Relaxed structures: amorphous Sb21As20In14Se45

A learned potential made each cell by melting and quenching, and DFT then relaxed it at 0 K.

A cell of the glass, with its volume free (As20In14Sb20Se44), relaxed in r2SCAN+rVV10:
98
Lattice="14.1048 0 0 0 14.1048 0 0 0 14.1048" pbc="T T T"
In 1.497 13.318 0.052
Se 12.79 13.651 0.144
Se 4.201 12.647 0.261
As 10.063 1.809 0.511
As 10.225 4.288 0.479
As 2.866 4.55 0.525
Se 3.223 8.255 0.503
In 4.922 10.197 0.811
Se 10.009 7.954 0.988
In 8.168 6.027 1.44
Sb 4.647 6.297 1.441
Se 6.648 0.05 1.665
Sb 4.109 2.331 1.701
Se 9.794 11.901 1.657
Sb 13.664 3.075 1.834
As 11.968 0.981 1.886
Se 6.846 3.595 2.007
As 11.967 5.109 1.961
Se 1.831 0.902 2.078
Se 13.15 10.035 2.279
Sb 8.44 1.655 2.679
Se 6.436 9.825 2.893
Se 1 6.104 3.021
In 10.703 9.698 3.001
In 7.576 12.161 3.018
Sb 1.527 8.661 3.315
Sb 10.599 4.092 4.005
Se 7.486 6.541 3.954
As 4.313 3.602 4.195
Se 1.317 12.054 4.344
As 9.808 6.599 4.407
Se 3.732 7.888 4.682
In 2.021 0.459 4.818
Sb 6.102 1.595 4.884
As 11.062 0.859 5.016
Sb 4.57 10.305 5.09
As 2.147 3.176 5.225
Se 11.67 12.625 5.15
Se 13.285 1.659 5.331
As 9.41 9.619 5.285
Se 14.051 8.539 5.496
Se 7.821 12.932 5.51
Sb 0.762 5.985 5.605
Se 4.48 13.875 5.647
Sb 12.274 4.61 6.285
As 9.745 11.784 6.377
Se 7.969 2.907 6.583
Sb 0.652 11.295 6.705
As 10.285 6.397 6.804
Se 6.392 9.558 6.815
Sb 11.284 8.822 7.045
Se 6.598 5.872 7.307
Sb 9.633 1.092 7.419
Se 3.074 10.408 7.511
As 5.091 7.762 7.735
Sb 2.287 2.82 7.892
Se 1.279 13.543 8.123
Sb 12.885 0.233 8.159
Se 4.845 2.49 8.183
As 4.12 12.398 8.778
Sb 10.908 3.311 8.93
As 2.606 5.314 8.877
Se 9.567 9.334 8.999
Se 12.804 6.617 9.116
In 8.278 6.993 9.15
Sb 0.902 7.953 9.241
Se 13.393 2.525 9.343
Se 6.512 12.143 9.4
In 5.216 5.056 9.595
Se 13.589 10.078 9.694
Sb 7.159 0.738 9.892
Se 5.792 7.799 10.078
As 4.525 1.14 10.165
Se 7.374 3.757 10.43
Se 12.251 13.133 10.425
Se 3.428 11.265 10.743
In 11.416 8.267 10.816
In 0.776 12.141 10.821
As 1.471 4.821 11.014
Se 10.408 2.243 11.426
Se 9.469 6.529 11.493
Se 1.517 0.438 11.793
As 1.374 7.219 11.821
In 12.975 1.093 12.016
In 5.645 12.276 12.098
As 3.637 4.599 12.25
Sb 11.448 4.595 12.181
Se 10.997 10.522 12.3
Se 7.418 0.186 12.421
As 4.415 2.285 12.431
Se 13.263 7.269 12.815
Se 6.676 9.909 12.886
Sb 6.947 3.241 12.979
Se 1.115 10.857 13.23
Se 13.766 3.343 13.331
Se 6.431 6.086 13.505
In 12.952 9.753 13.862
In 9.019 10.124 13.98

A cell of the glass, with its volume free (As20In14Sb22Se46), relaxed in r2SCAN+rVV10:
102
Lattice="14.3688 0 0 0 14.3688 0 0 0 14.3688" pbc="T T T"
Se 7.585 1.788 0.151
In 1.759 5.155 0.271
Se 3.051 7.503 0.252
As 4.191 14.35 0.482
As 0.691 13.529 0.626
As 6.341 12.059 0.806
Se 0.662 2.746 0.938
Se 9.929 13.091 0.925
In 5.442 3.168 0.98
Se 6.481 5.522 1.111
Se 3.091 10.731 1.234
Se 11.143 2.553 1.446
As 2.68 12.937 1.876
As 12.183 7.309 1.966
Se 14.281 6.173 2.275
Sb 12.581 10.436 2.462
As 10.484 5.577 2.619
Se 3.063 5.1 2.723
Sb 13.284 13.316 2.68
As 8.704 13.959 2.819
As 7.573 11.78 2.942
Se 4.503 1.689 3.042
In 2.091 2.775 3.243
In 7.119 5.614 3.626
In 12.423 2.44 3.743
Se 8.072 3.088 3.683
Se 9.135 7.247 3.717
In 1.93 7.212 3.873
Se 4.55 8.449 3.862
As 0.454 9.964 4.013
Se 10.651 10.567 4.196
Sb 3.681 10.838 4.445
Se 5.806 12.618 4.452
Sb 10.684 13.313 4.549
Se 11.718 4.915 4.626
As 0.664 12.418 4.595
Se 0.364 1.579 4.671
In 5.848 2.753 5.133
Se 5.23 5.269 5.393
In 9.642 3.535 5.718
Se 11.168 1.439 5.878
As 7.611 8.926 5.872
Sb 0.333 4.62 6.364
As 1.756 6.977 6.536
Se 13.469 12.657 6.519
Sb 5.156 8.043 6.612
Sb 0.392 9.278 6.643
In 6.973 11.388 6.563
Se 9.411 12.754 6.759
Se 6.197 0.946 6.931
As 2.617 3.216 6.851
Se 12.323 8.444 6.877
Se 3.996 10.483 6.963
In 11.386 10.91 6.983
Se 8.221 4.828 7.448
Se 2.465 13.72 7.542
Sb 10.118 6.488 7.87
As 8.676 8.771 8.104
As 1.443 1.463 8.197
Se 13.742 4.479 8.749
As 6.368 2.4 8.883
As 3.482 4.285 8.911
In 0.261 12.316 9
Se 6.928 12.401 8.978
Se 6.63 8.087 9.234
In 4.442 13.423 9.289
Se 10.239 2.794 9.591
Sb 1.443 5.941 9.6
Se 11.861 11.633 9.592
Sb 8.369 1.007 10.089
Se 0.689 9.767 10.101
As 2.669 2.342 10.211
Se 3.816 11.052 10.287
Sb 12.296 1.275 10.448
Se 10.683 6.243 10.44
Sb 12.511 9.215 10.364
As 4.878 1.308 10.549
In 6.373 10.338 10.666
Se 3.762 7.402 10.802
Se 0.738 13.969 10.98
Se 7.138 4.629 11.37
Sb 8.479 6.882 11.634
Se 8.687 10.847 12.007
Se 0.497 5.846 12.124
Sb 8.915 2.906 12.189
Se 13.076 2.919 12.302
Se 10.943 14.364 12.295
In 1.708 8.216 12.357
Sb 0.155 12.052 12.794
Se 4.314 13.151 12.773
Sb 2.861 10.971 12.893
Sb 4.912 6.505 13.057
Se 5.784 9.062 13.095
As 12.079 9.492 13.105
Se 3.724 3.608 13.372
Sb 2.114 1.341 13.631
Sb 7.893 13.66 13.648
Sb 11.935 6.852 13.668
Sb 12.523 1.134 14.128
Se 9.383 6.514 14.064
Se 14.276 9.362 14.089
Sb 7.917 9.958 14.309

A cell of the glass, with its volume free (As20In14Sb20Se44), relaxed in r2SCAN+rVV10:
98
Lattice="14.1228 0 0 0 14.1228 0 0 0 14.1228" pbc="T T T"
Sb 0.576 0.434 0.134
In 9.277 7.321 0.157
Se 1.316 6.779 0.4
Se 14.025 10.487 0.432
Se 9.323 3.008 0.834
Se 5.207 5.748 1.006
Se 3.867 9.668 1.06
Se 5.716 1.438 1.215
In 13.205 8.114 1.523
As 8.312 13.798 1.467
Sb 12.355 13.121 1.716
Sb 4.135 3.445 1.889
As 6.333 12.382 1.941
As 9.729 11.819 2.131
In 3.227 7.264 2.327
Se 1.776 0.958 2.371
Se 11.814 1.405 2.407
Sb 1.882 11.188 2.398
Se 8.378 6.734 2.506
Sb 14.1 2.879 2.617
Se 12.524 5.701 2.695
In 8.086 4.11 2.819
Sb 7.621 10.305 3.016
Se 11.338 9.286 3.18
Se 2.1 5.068 3.617
Se 1.113 8.978 3.619
Se 13.677 12.593 3.878
Se 5.828 3.737 4.016
Se 7.953 1.144 4.124
In 10.523 6.866 4.112
Sb 5.458 13.425 4.377
Se 4.696 7.716 4.598
Se 3.591 11.523 4.603
Sb 14.045 6.094 4.918
Se 9.651 4.333 5.084
In 12.668 10.45 5.125
Sb 9.545 13.304 5.082
As 7.354 11.749 5.358
In 3.584 5.629 5.832
Se 8.333 7.836 5.797
Se 13.52 3.777 5.925
In 2.755 9.245 5.882
As 7.337 2.022 6.33
As 7.813 5.49 6.298
Se 11.846 7.239 6.411
Se 3.93 3.198 6.619
Se 10.631 10.883 6.894
Se 0.423 10.497 7.007
Sb 2.457 14.037 6.966
Se 1.759 7.084 7.165
Sb 6.098 9.21 7.247
As 5.972 0.185 7.335
As 9.205 0.662 7.322
In 11.509 4.677 7.409
As 0.101 12.856 7.599
Se 11.356 1.653 7.718
Se 5.416 6.725 8.092
In 9.71 8.169 8.088
Sb 1.899 2.535 8.15
Se 3.808 10.173 8.244
Se 8.991 5.381 8.395
Sb 7.967 12.999 8.887
As 11.97 10.9 8.979
As 5.75 1.954 9.092
As 13.059 7.243 9.315
Se 7.639 9.538 9.311
As 3.488 13.35 9.378
In 3.197 7.831 9.468
Se 12.157 5.099 9.941
In 11.747 0.603 10.115
As 3.528 1.582 10.106
As 11.263 8.781 10.16
Sb 0.988 12.63 10.153
Se 1.951 5.569 10.42
Se 10.607 12.345 10.373
Sb 6.721 6.873 10.456
Se 0.14 0.906 10.692
As 6.97 0.532 10.792
As 8.578 2.445 10.981
Se 5.402 4.558 11.002
Se 1.211 9.191 11.002
As 0.212 6.974 11.377
Se 4.82 8.223 11.643
Se 10.53 1.723 12.137
Se 8.953 5.612 12.303
Sb 3.695 5.675 12.692
Sb 4.788 0.606 13.029
Sb 7.425 3.656 13.182
As 8.373 13.048 13.213
Se 2.56 13.214 13.289
Se 2.969 3.101 13.354
Sb 5.897 12.031 13.425
In 11.464 4.484 13.464
In 1.92 9.164 13.519
Se 11.731 7.47 13.552
Sb 0.304 3.386 13.814
As 9.708 10.966 13.855
Se 7.845 9.486 13.956

A cell of the glass, with its volume free (As20In14Sb22Se46), relaxed in r2SCAN+rVV10:
102
Lattice="14.3075 0 0 0 14.3075 0 0 0 14.3075" pbc="T T T"
Se 12.892 14.175 0.033
Se 8.816 5.78 0.075
Se 2.283 9.355 0.114
Se 1.092 5.043 0.196
As 0.833 13.333 0.196
As 5.046 6.342 0.306
Se 6.187 0.74 0.572
Se 2.225 1.55 0.578
In 10.874 4.332 0.826
Sb 3.324 3.955 1.025
Se 9.951 1.794 1.201
Se 12.541 6.449 1.172
In 8.797 10.886 1.228
Se 11.226 9.812 1.315
Sb 0.522 10.8 1.284
Sb 4.749 13.12 1.637
Sb 7.012 5.612 1.977
Se 13.296 3.027 2.307
As 5.488 9.292 2.48
In 11.986 0.614 2.646
As 7.65 8.114 2.72
As 6.633 11.435 2.778
As 2.547 7.384 3.123
Se 2.274 11.373 3.182
Sb 1.105 1.737 3.337
Se 10.74 12.457 3.343
Sb 8.746 2.456 3.455
As 13.73 9.147 3.455
Se 14.195 13.771 3.455
Se 9.971 5.371 3.61
Se 7.638 0.057 3.835
Se 3.987 0.382 3.779
As 2.987 4.136 3.766
In 12.006 7.122 3.915
As 1.007 5.667 4.002
As 4.417 6.172 4.22
Sb 1.755 9.345 4.774
Sb 12.509 11.134 4.893
Se 10.782 1.793 4.965
As 6.925 8.157 5.073
As 10.596 9.297 5.14
Se 6.539 3.467 5.336
Sb 5.795 0.988 5.529
Sb 8.256 10.54 5.517
In 9.661 13.725 5.628
Se 14.285 2.184 5.811
Sb 9.801 4.816 6.16
As 1.316 6.343 6.366
Se 5.032 11.682 6.489
As 3.779 6.204 6.619
Se 12.067 6.15 6.578
Se 8.072 6.707 6.685
Sb 2.137 0.979 6.887
Se 0.639 13.152 6.962
Sb 4.3 3.579 7.134
Se 11.521 12.853 7.283
In 0.245 4.203 7.593
Sb 10.754 8.324 7.643
In 2.693 11.886 7.779
Se 8.066 14.3 7.841
Sb 5.483 9.341 7.874
Se 8.092 10.153 8.09
Se 12.973 9.558 8.314
Se 2.466 9.403 8.58
Se 12.448 3.058 8.809
In 5.936 12.985 8.794
Se 2.153 2.844 8.86
In 9.852 12.956 9.231
Se 5.909 6.73 9.298
Se 3.548 13.859 9.307
Sb 13.294 0.258 9.694
Sb 5.554 2.885 9.722
As 3.636 6.269 9.926
Se 7.941 3.851 10.154
Se 5.606 10.567 10.217
In 12.936 8.053 10.395
Se 10.714 6.698 10.486
Se 0.338 6.014 10.58
In 12.353 4.715 10.798
Se 9.764 10.916 10.836
Se 14.037 12.131 10.827
Sb 3.041 10.181 11.017
Se 11.011 0.207 11.139
Se 7.132 14.106 11.093
As 3.953 4.272 11.386
Sb 7.504 6.116 11.359
Se 0.659 1.267 11.519
As 3.578 7.736 11.858
As 1.417 13.297 12.094
In 7.603 11.758 12.34
Sb 5.039 0.253 12.586
Sb 11.39 12.296 12.646
Se 11.866 3.255 12.89
As 5.835 4.743 12.892
Se 13.318 8.937 12.879
In 1.214 7.245 12.999
Se 4.934 11.977 13.22
Se 7.937 9.31 13.458
In 14.118 2.457 14.052
As 11.282 7.992 14.073
Sb 5.399 8.973 14.093
Se 9.227 13.08 14.057

A cell of the glass, with its volume free (As20In14Sb22Se46), relaxed in r2SCAN+rVV10:
102
Lattice="14.2117 0 0 0 14.2117 0 0 0 14.2117" pbc="T T T"
As 5.2 13.069 0.027
Sb 9.442 0.41 0.058
Se 10.103 8.158 0.159
Se 1.841 4.491 0.635
Se 7.299 2.307 0.991
Se 0.55 0.269 1.141
Se 12.875 10.473 1.251
In 2.914 8.307 1.477
Se 9.146 11.082 1.586
As 13.981 3.789 1.666
In 9.002 4.743 1.68
Se 2.816 10.89 1.691
Se 11.13 2.032 1.986
Sb 12.574 7.881 2.028
Sb 3.96 4.178 2.055
Se 5.107 7.116 2.292
Se 3.978 1.529 2.397
As 9.264 13.299 2.459
In 0.516 11.982 2.571
As 0.536 1.838 2.958
Se 6.89 13.338 3.004
Se 0.886 7.769 3.174
In 6.423 1.656 3.577
Se 6.189 10.294 3.699
In 9.223 9.972 3.944
Se 8.517 7.43 4.052
Sb 12.372 1.534 4.189
Se 12.625 13.097 4.224
Se 2.276 13.21 4.324
Se 6.606 4.273 4.383
Se 12.209 5.336 4.44
Se 2.964 4.5 4.594
Sb 5.991 7.877 4.655
Se 11.708 9.232 4.675
In 2.931 1.697 4.826
In 0.61 5.713 4.781
Se 9.019 1.536 4.984
Se 0.439 10.408 5.157
As 8.838 3.923 5.273
Sb 3.041 10.552 5.349
Sb 6.655 12.054 5.661
Se 9.219 11.858 5.766
Sb 10.948 7.131 5.917
Se 5.191 1.142 6.116
Sb 0.301 12.907 6.171
Se 0.756 1.648 6.274
In 5.67 3.531 7.048
Se 2.747 8.37 7.105
Se 6.484 9.823 7.38
Se 5.164 6.005 7.534
Se 3.204 12.05 7.485
As 0.214 5.782 7.646
In 9.035 1.23 7.707
Se 8.315 3.779 7.709
As 12.94 3.85 7.814
Se 12.615 11.173 7.937
In 0.472 9.499 7.977
Se 11.561 0.778 8.075
Se 12.874 7.537 8.075
Sb 8.886 9.667 8.316
Sb 1.158 2.919 8.471
Se 7.403 13.594 8.589
In 4.127 9.93 8.947
Se 4.156 2.673 9.301
As 5.818 5.723 9.801
Sb 9.263 12.178 9.784
As 1.431 5.974 9.946
Se 9.336 6.531 9.931
As 12.094 4.222 10.047
As 0.444 1.169 10.338
Sb 12.585 12.196 10.315
Sb 3.501 13.783 10.301
As 5.699 8.043 10.428
Se 1.691 9.772 10.41
Sb 11.977 1.544 10.53
As 1.176 12.148 10.617
As 8.154 8.488 10.658
Se 8.785 2.251 10.834
Se 5.088 11.762 10.775
Sb 3.652 4.579 10.959
Sb 6.41 1.167 11.257
As 14.062 4.784 11.44
As 12.299 9.793 11.444
In 8.75 4.727 11.745
As 7.975 11.205 11.936
As 1.018 2.693 12.162
Sb 11.548 6.852 12.641
As 7.332 13.405 12.943
In 5.506 7.605 13.045
Se 0.865 12.424 12.953
Sb 3.472 0.553 13.099
In 10.357 10.669 13.172
As 4.302 11.031 13.189
Se 2.945 7.353 13.271
Sb 0.112 9.848 13.252
Se 10.835 4.417 13.443
Sb 5.368 2.867 13.456
Se 11.401 13.099 13.469
Se 7.101 5.572 13.575
Sb 13.07 1.967 14.045
Se 13.748 6.967 14.043
Se 6.162 9.878 14.134
